Relaxed point defects in PSbGa2 (I-42d)

Each is one defect in a periodic cell, named by the atoms that it adds and removes. Nearby atoms may have rearranged, and its site needn't be the most stable one. Unless it was free, the lattice is the bulk crystal's, which may come from another functional.

One interstitial P atom (Ga24P13Sb12, charge +2, atomic moments summing to 0.5 μB), loosely relaxed in r2SCAN+rVV10:
49
Lattice="2.8867 -8.6602 -5.7252 2.8867 8.6602 -5.7252 8.6602 -2.8867 5.7252" pbc="T T T"
P 5.769 -2.928 -8.593
Sb 8.662 -0.006 -8.588
Ga 4.381 1.632 -7.222
Ga 4.314 -4.136 -7.084
Ga 7.231 -1.607 -7.11
Sb 5.779 -5.791 -5.7
P 2.875 -2.893 -5.698
P 8.628 -2.895 -5.702
Sb 5.722 -0.005 -5.694
Sb 11.536 -0.007 -5.713
P 8.656 2.873 -5.726
P 2.899 2.857 -5.644
Ga 4.117 -7.228 -4.282
Ga 7.423 -4.355 -4.265
Ga 13.221 -4.215 -4.283
Ga 4.094 -1.479 -4.252
Ga 9.891 -1.449 -4.291
Ga 7.464 1.418 -4.312
Ga 4.367 4.321 -4.255
P 2.904 -5.766 -2.878
Sb 5.788 -2.894 -2.857
P 8.622 -0.051 -2.869
P 8.636 -5.785 -2.837
Sb 11.499 -2.903 -2.821
P 2.893 -0.034 -2.828
Sb 5.834 2.798 -2.798
Ga 10.097 1.228 -1.565
Ga 7.098 4.723 -1.573
Ga 10.083 -10.314 -1.409
Ga 7.205 -7.014 -1.411
Ga 4.354 -4.565 -1.445
Ga 10.078 -4.589 -1.394
Ga 1.433 -1.243 -1.414
Ga 7.195 -1.243 -1.4
Ga 4.298 1.2 -1.387
Sb 2.946 -2.867 -0.044
Sb 8.65 -2.904 0.001
P 0.014 0.018 -0.02
P 5.764 -0.004 0.004
Sb 8.483 2.973 -0.044
P 10.421 1.733 1.048
Ga 10.318 -7.24 1.428
Ga 6.981 -4.341 1.425
Ga 4.553 -1.425 1.427
Ga 10.293 -1.527 1.491
Ga 6.934 1.421 1.475
Sb 8.677 -5.758 2.837
P 5.794 -2.857 2.834
Sb 8.653 -0.002 2.879

One interstitial P atom (Ga24P13Sb12, charge -2, atomic moments summing to 0.5 μB), loosely relaxed in r2SCAN+rVV10:
49
Lattice="2.8867 -8.6602 -5.7252 2.8867 8.6602 -5.7252 8.6602 -2.8867 5.7252" pbc="T T T"
Sb 8.676 0.008 -8.549
P 5.92 -2.671 -8.402
Ga 4.516 1.349 -7.31
Ga 4.413 -3.993 -7.185
Ga 7.322 -1.577 -6.952
P 3.178 2.523 -5.868
Sb 5.814 -5.724 -5.758
P 2.923 -2.883 -5.717
P 8.629 2.878 -5.665
Sb 5.657 5.686 -5.675
P 8.715 -2.808 -5.591
Sb 5.894 0.008 -5.576
Ga 13.426 -4.356 -4.395
Ga 4.199 -7.198 -4.329
Ga 7.435 -4.304 -4.257
Ga 4.139 -1.435 -4.267
Ga 3.782 4.333 -4.34
Ga 9.942 -1.383 -4.183
Ga 7.442 1.545 -4.087
Sb 11.599 -3.06 -3.027
P 2.942 -5.814 -2.896
P 2.91 0.016 -2.869
Sb 5.662 3.063 -2.9
P 8.594 -5.768 -2.799
Sb 5.775 -2.873 -2.8
P 8.759 0.071 -2.738
Ga 10.239 -10.171 -1.556
Ga 4.362 1.27 -1.459
Ga 7.19 -6.991 -1.36
Ga 4.296 -4.557 -1.378
Ga 10.129 -4.566 -1.438
Ga 1.506 -1.216 -1.432
Ga 7.237 -1.175 -1.369
Ga 10.492 1.073 -1.395
Ga 7.146 4.777 -1.427
Sb 7.914 2.528 -0.614
P 0.066 0.082 -0.083
Sb 8.702 -8.669 -0.013
Sb 8.675 -2.899 0.004
P 5.638 -0.085 0.013
P 10.099 2.17 0.631
Ga 10.365 -7.227 1.415
Ga 4.448 -1.525 1.427
Ga 10.397 -1.463 1.359
Ga 6.777 1.446 1.418
Ga 6.998 -4.332 1.454
Sb 8.784 0.186 2.671
Sb 8.73 -5.759 2.835
P 5.809 -2.823 2.864

One interstitial Sb atom (Ga24P12Sb13, charge +1), loosely relaxed in r2SCAN+rVV10:
49
Lattice="2.8867 -8.6602 -5.7252 2.8867 8.6602 -5.7252 8.6602 -2.8867 5.7252" pbc="T T T"
P 5.793 -2.884 -8.552
Ga 7.32 -1.686 -7.193
Ga 4.432 -4.135 -7.09
Ga 4.37 1.685 -7.113
Sb 5.929 0.025 -5.83
P 2.975 -2.893 -5.709
P 8.756 -2.845 -5.697
P 2.902 2.896 -5.724
P 8.615 2.937 -5.708
Sb 5.99 -5.681 -5.647
Sb 11.499 0.13 -5.629
Ga 4.37 -1.477 -4.44
Ga 7.432 1.477 -4.269
Ga 4.07 4.368 -4.311
Ga 7.619 -4.278 -4.216
Ga 9.89 -1.384 -4.225
Ga 4.307 -6.927 -4.062
Ga 12.965 -4.4 -4.023
P 3.198 0.011 -3.086
P 8.398 5.721 -3.024
Sb 5.833 -8.655 -2.872
Sb 5.75 2.92 -2.887
Sb 11.48 2.922 -2.873
P 8.701 -5.812 -2.768
P 2.857 -5.664 -2.792
Sb 5.865 -2.905 -2.845
P 8.652 0.047 -2.832
Sb 11.459 -2.822 -2.701
Ga 1.742 -1.297 -1.881
Ga 7.16 -6.94 -1.382
Ga 4.326 -4.462 -1.392
Ga 7.268 -1.233 -1.417
Ga 4.399 1.237 -1.443
Ga 10.087 1.237 -1.362
Ga 7.201 4.448 -1.355
Ga 9.45 -10.462 -1.327
Ga 10.114 -4.581 -1.317
Sb 0.644 0.722 -0.617
P 10.326 4.881 -0.489
Sb 2.763 -2.843 -0.091
Sb 8.666 -2.9 0.047
P 5.769 -0.068 -0.016
Sb 8.526 2.663 0.205
Ga 4.412 -1.449 1.28
Ga 6.95 -4.285 1.428
Ga 10.412 -1.483 1.402
Ga 10.35 -7.132 1.461
Ga 6.869 1.242 1.587
Sb 8.78 -0.14 3.012

One interstitial Sb atom (Ga24P12Sb13, charge +3), relaxed in r2SCAN+rVV10:
49
Lattice="2.8867 -8.6602 -5.7252 2.8867 8.6602 -5.7252 8.6602 -2.8867 5.7252" pbc="T T T"
P 5.808 -2.865 -8.595
P 5.75 2.884 -8.579
Ga 7.23 -1.633 -7.167
Ga 4.316 1.635 -7.176
Ga 4.431 -4.065 -7.144
P 2.917 -2.909 -5.765
P 2.903 -8.653 -5.72
Sb 5.771 -5.813 -5.726
P 8.637 -2.87 -5.734
Sb 5.771 0.001 -5.741
P 2.88 2.875 -5.704
P 8.642 2.879 -5.72
Sb 5.778 5.75 -5.697
Ga 4.101 -7.211 -4.267
Ga 7.415 -4.319 -4.346
Ga 13.268 -4.294 -4.253
Ga 4.11 -1.451 -4.348
Ga 9.911 -1.461 -4.338
Ga 7.41 1.451 -4.309
Ga 4.113 4.334 -4.263
Ga 9.76 -7.049 -4.154
Sb 5.648 -3.019 -2.968
Sb 5.78 -8.639 -2.867
Sb 11.551 -2.883 -2.889
P 8.695 0.008 -2.915
Sb 5.761 2.863 -2.869
P 8.631 5.757 -2.85
P 8.563 -5.659 -2.777
P 2.996 -0.1 -2.759
Ga 7.082 -1.384 -1.661
Ga 10.283 1.41 -1.652
Ga 10.188 -4.567 -1.47
Ga 7.12 4.58 -1.478
Ga 10.027 -10.407 -1.367
Ga 7.182 -7.001 -1.406
Ga 4.277 -4.591 -1.388
Ga 1.476 -1.231 -1.354
Ga 4.381 1.24 -1.396
Sb 8.666 -8.641 -0.014
Sb 8.658 -2.989 -0.012
P 5.799 -0.014 0.042
Sb 8.673 3.02 -0.009
Sb 8.672 0.019 0.102
Ga 10.379 -7.249 1.381
Ga 6.923 -4.334 1.441
Ga 4.531 -1.453 1.467
Ga 10.434 -1.608 1.589
Sb 8.81 -5.635 2.718
Sb 8.627 0.01 3.034

One interstitial Sb atom (Ga24P12Sb13, charge -1), loosely relaxed in r2SCAN+rVV10:
49
Lattice="2.8867 -8.6602 -5.7252 2.8867 8.6602 -5.7252 8.6602 -2.8867 5.7252" pbc="T T T"
P 5.819 -2.968 -8.45
Ga 4.362 1.728 -7.156
Ga 4.356 -4.222 -7.088
Ga 7.323 -1.698 -7.14
Sb 5.876 0.031 -5.829
Sb 5.753 -5.91 -5.665
P 2.922 -2.923 -5.735
P 2.921 2.959 -5.748
P 8.669 -2.913 -5.645
P 13.785 -2.352 -4.545
Ga 4.269 -1.45 -4.443
Ga 7.411 -4.388 -4.262
Ga 7.44 1.467 -4.287
Ga 4.109 4.41 -4.317
Ga 9.934 -1.454 -4.248
Ga 4.227 -7.225 -3.956
Ga 13.006 -4.364 -3.735
P 3.117 0.079 -3.098
Sb 5.805 -2.873 -2.861
P 8.704 0.048 -2.876
Sb 5.807 2.975 -2.886
Sb 5.931 -8.707 -2.765
P 8.651 -5.815 -2.838
P 2.983 -5.646 -2.725
Sb 11.29 -2.855 -2.502
Ga 1.809 -1.409 -1.957
Ga 7.278 -1.214 -1.469
Ga 4.391 1.274 -1.491
Ga 10.152 1.319 -1.449
Ga 7.219 4.627 -1.411
Ga 7.349 -7.061 -1.299
Ga 4.405 -4.469 -1.31
Ga 9.929 -4.637 -1.235
Sb 11.194 5.043 -0.896
Sb 2.86 -2.834 -0.093
P 5.824 0.046 -0.081
Sb 8.819 -8.851 -0.048
P 5.816 -5.8 -0.01
Sb 8.751 3.039 0.032
Sb 8.583 -2.874 0.111
Ga 4.463 -1.343 1.246
Ga 10.446 -7.377 1.34
Ga 7.019 1.559 1.32
Ga 10.37 -1.398 1.36
Ga 6.908 -4.337 1.472
Sb 8.71 -5.914 2.603
P 5.534 -2.86 2.651
Sb 8.706 0.1 2.715
Ga 7.123 -1.621 3.799

One interstitial Sb atom (Ga24P12Sb13, charge -3), loosely relaxed in r2SCAN+rVV10:
49
Lattice="2.8867 -8.6602 -5.7252 2.8867 8.6602 -5.7252 8.6602 -2.8867 5.7252" pbc="T T T"
P 5.976 -2.89 -8.649
Ga 4.442 -4.016 -7.284
Ga 4.419 1.736 -7.331
Ga 7.353 -1.616 -7.233
Ga 12.492 -2.174 -6.72
P 8.69 -3.037 -5.954
Sb 5.872 0.049 -5.868
P 2.974 2.919 -5.891
Sb 5.788 -5.725 -5.799
P 3.016 -2.784 -5.793
Ga 10.664 -2.117 -5.176
Sb 10.618 0.378 -4.719
Ga 4.17 -7.192 -4.368
Ga 7.5 -4.301 -4.354
Ga 4.238 -1.359 -4.381
Ga 7.54 1.437 -4.382
Ga 4.193 4.341 -4.428
Ga 13.354 -4.378 -4.261
Sb 5.749 2.772 -3.064
P 2.971 -5.707 -3.004
Sb 5.869 -8.596 -2.896
P 8.702 -5.746 -2.93
Sb 11.657 -2.936 -2.918
Sb 5.883 -2.793 -2.933
P 2.968 0.021 -2.931
P 8.664 0.069 -2.833
Ga 7.179 4.426 -1.725
Ga 10.16 -4.531 -1.498
Ga 4.373 -4.44 -1.537
Ga 1.445 -1.143 -1.522
Ga 4.349 1.264 -1.464
Ga 10.082 1.317 -1.46
Ga 7.347 -7.048 -1.37
Ga 7.251 -1.107 -1.405
Sb 9.905 -8.335 -1.22
P 5.767 -5.707 -0.132
Sb 8.707 -2.875 -0.079
Sb 2.937 -2.797 -0.114
Sb 8.71 3.023 -0.103
P 0.068 -0.039 -0.002
P 5.775 0.065 0.002
Ga 10.378 -7.261 1.213
Ga 10.508 -1.492 1.243
Ga 7.056 -4.366 1.335
Ga 7.083 1.557 1.317
Ga 4.588 -1.412 1.411
Sb 8.987 0.177 2.497
P 5.796 -2.958 2.704
Sb 8.756 -5.733 2.8

One interstitial Sb atom (Ga24P12Sb13, charge +2, atomic moments summing to 0.5 μB), relaxed in r2SCAN+rVV10:
49
Lattice="2.8867 -8.6602 -5.7252 2.8867 8.6602 -5.7252 8.6602 -2.8867 5.7252" pbc="T T T"
P 5.792 -2.908 -8.637
Ga 4.511 1.646 -7.308
Ga 7.222 -1.678 -7.183
Ga 4.398 -4.06 -7.147
P 3.093 2.868 -5.883
Sb 5.79 -5.768 -5.768
Sb 5.791 -0.021 -5.758
P 2.921 -2.858 -5.737
P 8.657 -2.88 -5.747
Sb 11.49 0.012 -5.694
P 8.641 2.884 -5.737
P 2.89 8.639 -5.726
Ga 4.164 -7.223 -4.352
Ga 13.224 -4.332 -4.286
Ga 7.349 -4.223 -4.332
Ga 4.102 -1.417 -4.298
Ga 9.839 -1.443 -4.287
Ga 7.439 1.423 -4.323
Ga 4.158 4.31 -4.305
Ga 9.622 -7.003 -4.236
P 2.99 -5.736 -2.967
Sb 5.769 -8.652 -2.869
Sb 5.724 -2.843 -2.879
Sb 11.58 -2.846 -2.912
P 8.664 0.007 -2.865
Sb 5.782 2.845 -2.894
P 8.616 5.737 -2.876
P 8.507 -5.579 -2.812
P 2.918 -0.045 -2.784
Sb 11.062 -8.385 -2.385
Ga 10.217 -4.563 -1.516
Ga 7.16 -1.187 -1.471
Ga 10.173 1.245 -1.515
Ga 7.155 4.529 -1.463
Ga 7.186 -6.982 -1.429
Ga 4.338 -4.533 -1.44
Ga 1.406 -1.252 -1.421
Ga 4.344 1.254 -1.437
Ga 9.945 -10.476 -1.301
Sb 8.624 -3.02 -0.043
Sb 2.888 -2.888 -0.016
P 5.712 0.03 0.03
Sb 8.667 2.914 0
Sb 8.813 -0.185 0.723
Ga 10.85 -1.805 1.112
Ga 10.361 -7.224 1.369
Ga 4.512 -1.441 1.447
Ga 6.956 -4.393 1.478
Sb 8.719 -5.773 2.803

One interstitial Sb atom (Ga24P12Sb13, charge -2, atomic moments summing to 0.5 μB), loosely relaxed in r2SCAN+rVV10:
49
Lattice="2.8867 -8.6602 -5.7252 2.8867 8.6602 -5.7252 8.6602 -2.8867 5.7252" pbc="T T T"
P 5.999 -2.886 -8.656
Ga 4.485 -3.992 -7.277
Ga 4.402 1.732 -7.315
Ga 7.365 -1.607 -7.236
Ga 12.506 -2.204 -6.709
P 8.695 -3.022 -5.942
Sb 5.88 0.059 -5.873
Sb 5.791 -5.733 -5.802
P 3.041 -2.772 -5.819
Ga 10.688 -2.15 -5.147
Sb 10.6 0.359 -4.689
Ga 4.174 -7.208 -4.371
Ga 7.502 -4.308 -4.37
Ga 4.25 -1.352 -4.389
Ga 7.486 1.48 -4.372
Ga 4.197 4.335 -4.431
Ga 13.374 -4.384 -4.269
P 2.96 -5.724 -3.005
Sb 5.873 -2.818 -2.954
Sb 5.735 2.793 -3.027
Sb 5.879 -8.599 -2.913
P 8.691 -5.742 -2.92
Sb 11.68 -2.952 -2.906
P 2.969 0.01 -2.937
P 8.647 0.103 -2.862
Ga 7.191 4.438 -1.704
Ga 4.355 -4.442 -1.551
Ga 10.16 -4.526 -1.502
Ga 1.473 -1.184 -1.536
Ga 7.249 -1.142 -1.454
Ga 4.346 1.245 -1.461
Ga 10.088 1.317 -1.469
Ga 7.277 -7 -1.376
Sb 9.794 -8.341 -1.21
P 11.612 0.032 -0.15
P 5.739 -5.684 -0.121
Sb 8.717 -2.861 -0.083
Sb 2.949 -2.808 -0.104
Sb 8.718 3.01 -0.089
P 0.089 -0.059 -0.026
P 5.807 0.056 -0.024
Ga 10.444 -7.217 1.203
Ga 7.054 -4.344 1.315
Ga 10.484 -1.479 1.283
Ga 7.078 1.552 1.327
Ga 4.616 -1.408 1.397
Sb 8.964 0.197 2.578
P 5.805 -2.956 2.709
Sb 8.754 -5.76 2.755

One interstitial Ga atom (Ga25P12Sb12, charge +3), loosely relaxed in r2SCAN+rVV10:
49
Lattice="2.8867 -8.6602 -5.7252 2.8867 8.6602 -5.7252 8.6602 -2.8867 5.7252" pbc="T T T"
P 5.759 -2.892 -8.585
Ga 4.434 1.58 -7.243
Ga 7.284 -1.643 -7.123
Ga 4.291 -4.089 -7.03
P 2.926 2.826 -5.778
Sb 5.773 -5.779 -5.715
P 8.693 -2.916 -5.733
Sb 5.772 -0.043 -5.712
P 2.894 8.625 -5.727
Ga 4.092 -7.215 -4.308
Ga 7.403 -4.294 -4.298
Ga 13.191 -4.26 -4.259
Ga 4.075 -1.427 -4.27
Ga 9.917 -1.445 -4.331
Ga 7.475 1.414 -4.347
Ga 4.294 4.333 -4.333
Sb 5.767 -8.664 -2.905
P 2.9 -5.763 -2.899
P 8.603 -5.73 -2.862
Sb 5.752 -2.864 -2.879
P 8.654 -0.036 -2.91
Sb 5.804 2.792 -2.866
Sb 11.498 -2.896 -2.842
P 2.857 0.014 -2.839
Ga 10.133 1.176 -1.553
Ga 7.13 4.61 -1.559
Ga 7.196 -7.011 -1.473
Ga 4.359 -4.573 -1.472
Ga 1.421 -1.244 -1.451
Ga 7.194 -1.21 -1.468
Ga 10.056 -4.55 -1.407
Ga 4.287 1.222 -1.411
Ga 9.994 -10.486 -1.339
Sb 2.942 -2.87 -0.082
Sb 8.672 -8.645 -0.039
P 5.773 -5.799 -0.043
P 11.493 -5.736 0.041
Sb 8.59 -2.875 -0.027
P 5.76 0.002 -0.033
Sb 8.617 2.854 -0.03
Ga 10.307 -7.229 1.428
Ga 6.981 -4.375 1.394
Ga 10.301 -1.539 1.39
Ga 4.539 -1.426 1.401
Ga 10.2 1.331 1.445
Ga 6.875 1.468 1.442
Sb 8.659 -5.766 2.832
P 5.764 -2.917 2.802
Sb 8.504 0.016 2.975

One interstitial Ga atom (Ga25P12Sb12, charge +1), relaxed in r2SCAN+rVV10:
49
Lattice="2.8867 -8.6602 -5.7252 2.8867 8.6602 -5.7252 8.6602 -2.8867 5.7252" pbc="T T T"
P 5.791 -2.878 -8.602
P 5.766 2.888 -8.592
Ga 7.212 -1.648 -7.159
Ga 4.322 1.66 -7.163
Ga 4.393 -4.086 -7.148
P 2.913 -2.899 -5.757
Sb 5.782 -5.795 -5.731
P 8.642 -2.877 -5.735
Sb 5.761 0.001 -5.74
P 2.886 2.88 -5.72
P 8.645 2.883 -5.725
Sb 5.779 5.756 -5.714
Ga 4.112 -7.215 -4.284
Ga 7.422 -4.323 -4.319
Ga 13.224 -4.31 -4.272
Ga 4.109 -1.452 -4.319
Ga 9.89 -1.445 -4.321
Ga 7.422 1.439 -4.31
Ga 4.118 4.319 -4.281
Sb 5.776 -8.653 -2.862
Sb 5.718 -2.941 -2.923
Sb 11.542 -2.879 -2.871
P 8.68 0.007 -2.904
Sb 5.773 2.87 -2.861
P 8.65 5.77 -2.864
P 8.603 -5.711 -2.818
P 2.951 -0.06 -2.803
Ga 7.16 -1.3 -1.546
Ga 10.198 1.326 -1.546
Ga 7.169 4.575 -1.456
Ga 10.064 -10.367 -1.385
Ga 7.194 -6.997 -1.416
Ga 4.313 -4.564 -1.423
Ga 10.142 -4.562 -1.443
Ga 1.46 -1.237 -1.394
Ga 4.362 1.224 -1.405
Sb 8.66 -8.651 -0.009
Sb 8.654 -2.949 -0.018
P 0.011 -0.005 0.005
P 5.787 -0.01 0.013
Sb 8.665 2.965 -0.019
Ga 8.676 0.015 0.132
Ga 10.358 -7.231 1.392
Ga 6.964 -4.334 1.433
Ga 4.541 -1.44 1.442
Ga 10.377 -1.536 1.529
Ga 6.936 1.532 1.52
Sb 8.741 -5.711 2.783
Sb 8.646 -0.001 2.983

One interstitial Ga atom (Ga25P12Sb12, charge +2, atomic moments summing to 0.6 μB), relaxed in r2SCAN+rVV10:
49
Lattice="2.8867 -8.6602 -5.7252 2.8867 8.6602 -5.7252 8.6602 -2.8867 5.7252" pbc="T T T"
P 5.794 -2.878 -8.604
Ga 7.225 -1.653 -7.169
Ga 4.334 1.64 -7.179
Ga 4.39 -4.065 -7.144
Sb 5.77 -5.786 -5.721
P 2.902 -2.887 -5.731
P 8.648 -2.891 -5.746
Sb 5.77 -0.009 -5.745
P 2.893 2.865 -5.728
P 8.643 2.887 -5.731
Sb 5.774 5.758 -5.72
Ga 4.1 -7.212 -4.281
Ga 7.433 -4.327 -4.32
Ga 13.244 -4.313 -4.278
Ga 9.9 -1.46 -4.345
Ga 4.129 -1.448 -4.305
Ga 7.415 1.446 -4.32
Ga 4.114 4.325 -4.284
Ga 9.798 -7.115 -4.199
Sb 5.774 -8.645 -2.871
P 2.875 -5.767 -2.866
Sb 5.743 -2.949 -2.899
Sb 11.545 -2.888 -2.889
P 8.676 -0.004 -2.932
Sb 5.764 2.864 -2.876
P 8.636 5.767 -2.865
P 8.606 -5.706 -2.801
P 2.962 -0.065 -2.784
Ga 10.184 1.28 -1.562
Ga 7.153 -1.254 -1.55
Ga 7.161 4.553 -1.469
Ga 10.054 -10.373 -1.405
Ga 7.19 -6.999 -1.416
Ga 4.306 -4.565 -1.421
Ga 10.153 -4.547 -1.44
Ga 1.456 -1.229 -1.383
Ga 4.359 1.244 -1.397
Sb 8.666 -8.647 -0.021
Sb 8.676 -2.93 0.016
P 0.003 0.007 -0.004
P 5.786 0.007 0.029
Sb 8.649 2.945 0.004
Ga 8.686 0.011 0.166
Ga 10.344 -7.233 1.403
Ga 6.935 -4.331 1.434
Ga 4.528 -1.447 1.447
Ga 10.431 -1.55 1.526
Sb 8.72 -5.699 2.794
Sb 8.664 -0.002 2.954

P in place of one Ga atom (Ga23P13Sb12, charge +1, atomic moments summing to 0.5 μB), relaxed in r2SCAN+rVV10:
48
Lattice="2.8867 -8.6602 -5.7252 2.8867 8.6602 -5.7252 8.6602 -2.8867 5.7252" pbc="T T T"
P 5.764 -2.904 -8.576
Ga 4.28 -4.122 -7.162
Ga 7.199 -1.659 -7.166
Ga 4.326 1.648 -7.178
P 2.917 -8.617 -5.696
Sb 5.745 -5.811 -5.726
P 8.631 -2.895 -5.735
Sb 5.775 0.007 -5.74
Sb 11.524 0 -5.733
P 2.901 2.889 -5.744
P 8.649 2.884 -5.728
Sb 5.778 5.757 -5.724
P 4.076 -7.219 -4.25
Ga 7.417 -4.329 -4.262
Ga 13.211 -4.317 -4.259
Ga 4.114 -1.446 -4.31
Ga 9.859 -1.444 -4.297
Ga 7.419 1.448 -4.286
Ga 4.107 4.325 -4.285
Sb 5.861 -8.718 -2.879
P 8.662 -5.774 -2.867
P 2.855 -5.741 -2.929
Sb 5.768 -2.871 -2.864
Sb 11.529 -2.882 -2.871
P 2.889 -0.003 -2.885
P 8.659 0.01 -2.869
Sb 5.755 2.889 -2.835
Sb 11.54 2.903 -2.842
P 8.68 5.754 -2.845
Ga 10.108 -10.286 -1.437
Ga 7.214 -6.976 -1.434
Ga 4.34 -4.552 -1.447
Ga 10.09 -4.538 -1.433
Ga 1.479 -1.214 -1.425
Ga 7.233 -1.223 -1.441
Ga 4.329 1.173 -1.43
Ga 10.102 1.226 -1.427
Ga 7.211 4.554 -1.422
P 11.535 -5.762 -0.015
Sb 8.655 -2.889 -0.005
P 5.798 -0.004 -0.011
Sb 8.676 2.906 -0.004
Ga 10.284 -7.177 1.396
Ga 7.005 -4.334 1.439
Ga 4.614 -1.489 1.397
Ga 10.332 -1.446 1.406
Ga 7.006 1.455 1.428
Sb 8.666 -0.007 2.833

Sb in place of one Ga atom (Ga23P12Sb13, charge +1, atomic moments summing to 0.5 μB), relaxed in r2SCAN+rVV10:
48
Lattice="2.8867 -8.6602 -5.7252 2.8867 8.6602 -5.7252 8.6602 -2.8867 5.7252" pbc="T T T"
P 5.764 -2.89 -8.594
Sb 8.823 -0.068 -8.473
P 5.659 3.121 -8.414
Ga 4.299 -4.109 -7.178
Ga 7.192 -1.671 -7.145
Ga 4.29 1.687 -7.124
Sb 5.877 -5.726 -5.809
P 2.897 -2.876 -5.739
P 8.658 -2.877 -5.725
Sb 5.778 0.023 -5.746
Sb 11.578 -0.021 -5.712
Sb 5.745 5.801 -5.682
Sb 4.035 -7.24 -4.258
Ga 13.168 -4.378 -4.308
Ga 7.462 -4.303 -4.253
Ga 4.132 -1.44 -4.317
Ga 9.883 -1.433 -4.288
Ga 7.441 1.445 -4.295
Ga 4.094 4.317 -4.282
P 8.684 -5.771 -2.865
Sb 5.777 -2.87 -2.864
Sb 11.564 -2.871 -2.88
P 2.896 -0.012 -2.897
P 8.661 0.004 -2.869
Sb 5.769 2.882 -2.871
Sb 11.508 2.865 -2.897
P 8.629 5.754 -2.892
Ga 10.059 -10.337 -1.487
Ga 1.48 -1.307 -1.531
Ga 4.36 1.168 -1.469
Ga 7.284 -6.944 -1.37
Ga 10.122 -4.534 -1.439
Ga 7.235 -1.229 -1.441
Ga 10.09 1.222 -1.428
Ga 7.197 4.55 -1.434
Ga 4.368 -4.46 -1.339
P 11.446 5.575 -0.199
P 5.785 -5.766 0.013
Sb 8.665 -2.892 -0.013
P 5.789 -0.014 -0.015
P 11.513 0.004 0.018
Sb 8.625 2.869 -0.018
Ga 10.3 -7.162 1.408
Ga 7.002 -4.315 1.432
Ga 4.578 -1.459 1.394
Ga 10.307 -1.452 1.43
Ga 6.993 1.431 1.43
Sb 8.651 -0.017 2.856

Ga in place of one P atom (Ga25P11Sb12, charge -1, atomic moments summing to 0.6 μB), relaxed in r2SCAN+rVV10:
48
Lattice="2.8867 -8.6602 -5.7252 2.8867 8.6602 -5.7252 8.6602 -2.8867 5.7252" pbc="T T T"
Ga 5.766 -0.001 -11.409
P 5.756 -2.943 -8.533
Ga 7.239 -1.681 -7.176
Ga 4.324 1.668 -7.168
Ga 4.344 -4.176 -7.111
Sb 5.799 0 -5.76
Sb 5.803 -5.794 -5.659
P 2.898 -2.901 -5.717
P 8.685 -2.871 -5.716
P 8.648 2.887 -5.726
Ga 4.074 -7.189 -4.255
Ga 13.234 -4.372 -4.266
Ga 7.469 -4.324 -4.299
Ga 4.156 -1.445 -4.332
Ga 9.924 -1.435 -4.281
Ga 7.426 1.444 -4.292
Ga 4.095 4.337 -4.291
Sb 5.785 -2.89 -2.865
P 2.928 0.004 -2.932
P 8.667 0.007 -2.866
Sb 5.774 2.897 -2.863
Sb 5.782 -8.637 -2.844
P 8.661 -5.782 -2.844
P 2.898 -5.725 -2.811
Sb 11.544 -2.919 -2.841
Ga 1.417 -1.156 -1.551
Ga 7.223 -7.012 -1.409
Ga 10.101 -4.551 -1.404
Ga 4.319 -4.508 -1.395
Ga 7.223 -1.227 -1.44
Ga 4.313 1.236 -1.44
Ga 10.088 1.253 -1.419
Ga 7.225 4.557 -1.431
Sb 8.711 -8.689 -0.015
Sb 8.644 -2.895 0.01
Sb 2.812 -2.843 -0.035
P 5.753 -0.015 -0.023
P 11.54 0.004 -0.014
Sb 8.631 2.885 0.03
Ga 10.329 -7.228 1.439
Ga 6.969 -4.335 1.429
Ga 4.477 -1.427 1.39
Ga 10.319 -1.433 1.413
Ga 6.964 1.44 1.404
Sb 8.646 -5.778 2.832
P 5.707 -2.88 2.796
Sb 8.653 0.012 2.837
Ga 7.211 -1.715 4.185

Ga in place of one Sb atom (Ga25P12Sb11, charge -1, atomic moments summing to 0.6 μB), loosely relaxed in r2SCAN+rVV10:
48
Lattice="2.8867 -8.6602 -5.7252 2.8867 8.6602 -5.7252 8.6602 -2.8867 5.7252" pbc="T T T"
P 5.79 -2.893 -8.583
Sb 8.645 -0.028 -8.561
P 5.775 2.869 -8.564
Ga 4.327 -4.102 -7.164
Ga 7.089 -1.571 -7.061
Ga 4.442 1.577 -7.058
Sb 5.775 -5.778 -5.739
P 2.897 -2.884 -5.711
P 8.648 -2.872 -5.729
P 14.421 -2.89 -5.707
Ga 5.784 -0.035 -5.693
Sb 11.541 0.001 -5.715
P 2.916 2.86 -5.718
Sb 5.77 5.763 -5.717
Ga 7.348 1.33 -4.45
Ga 4.163 -1.292 -4.426
Ga 4.126 -7.217 -4.281
Ga 7.428 -4.316 -4.304
Ga 13.202 -4.347 -4.275
Ga 9.883 -1.452 -4.276
Ga 4.116 4.312 -4.269
P 8.657 -5.771 -2.872
Sb 5.761 -2.842 -2.916
P 2.871 -0.019 -2.851
P 8.651 0.014 -2.875
Sb 5.806 2.851 -2.895
P 8.654 5.766 -2.858
Sb 11.585 -2.882 -2.816
Sb 11.558 2.877 -2.85
Ga 4.351 -4.522 -1.454
Ga 7.22 -1.228 -1.452
Ga 4.33 1.223 -1.45
Ga 10.096 -10.326 -1.42
Ga 7.203 -6.994 -1.447
Ga 10.107 -4.558 -1.43
Ga 1.435 -1.221 -1.411
Ga 10.12 1.19 -1.436
Ga 7.191 4.536 -1.444
P 5.774 -5.773 -0.004
Sb 8.656 -2.896 0.002
P 5.772 -0.01 -0.005
Sb 8.667 2.878 -0.007
Ga 10.336 -7.219 1.432
Ga 6.994 -4.344 1.434
Ga 4.537 -1.439 1.437
Ga 10.328 -1.449 1.437
Ga 6.998 1.439 1.423
Sb 8.656 -0.006 2.866
